Computed properties of Zr2CdC (Cmcm)

Zr2CdC was derived from Zr2ZnC (Cmcm; itself a constructed crystal) by replacing Zn by Cd.

We optimised the atoms and lattice with plane-wave r2SCAN in VASP, keeping the symmetry. We then ran N12 (VASP) on the result. For comparison we relaxed it with PBEsol (VASP) and the machine-learned potential MACE-MPA-0.

Computing times, on virtual CPUs of a shared Intel Xeon server
Method | k-points | One run
r2SCAN (VASP) | 11×8×11 | not given
r2SCAN (GPAW) | 11×8×11 | 19 min on 8 CPUs
PBEsol (VASP) | 11×8×11 | not given
N12 (VASP) | 11×8×11 | not given
MACE-MPA-0 | n/a | under 1 s on 1 CPU
One run is the wall time to compute the 8-atom cell from scratch, at fixed geometry with those k-points, plus any analysis of its bands, orbitals and charges, which differs between methods.

The formation energy's elemental references include diamond-cubic C. N12 is a nonseparable gradient functional of the Minnesota family, fitted to molecules and solids. The density of states is a broadened average over interpolated bands, and can be 20% or more from the value at the Fermi level itself.

data_Zr2CdC
_symmetry_space_group_name_H-M 'Cmcm'
_symmetry_Int_Tables_number 63
_cell_length_a 3.322
_cell_length_b 18.303
_cell_length_c 4.683
_cell_angle_alpha 90
_cell_angle_beta 90
_cell_angle_gamma 90
loop_
_atom_site_label
_atom_site_fract_x
_atom_site_fract_y
_atom_site_fract_z
C1 0 0.3008 0.25
Cd1 0 0.5435 0.25
Zr1 0 0.116 0.75
Zr2 0 0.7123 0.25

At 0 K, MACE-MPA-0 finds no imaginary vibration in a supercell of 64 atoms.

Method | Formation energy (eV/atom) | Volume per atom (Å³) | Bulk modulus (GPa) | Density of states at E_F (states/eV per atom)
r2SCAN | −0.712 | 17.80 | n/a | 0.35
PBEsol | −0.651 | 17.27 | n/a | 0.41
MACE-MPA-0 | −0.590 | 17.87 | 116 | n/a
N12 | n/a | n/a | n/a | 0.42

It has no band gap in r2SCAN, and the states at the Fermi level are mainly Zr d.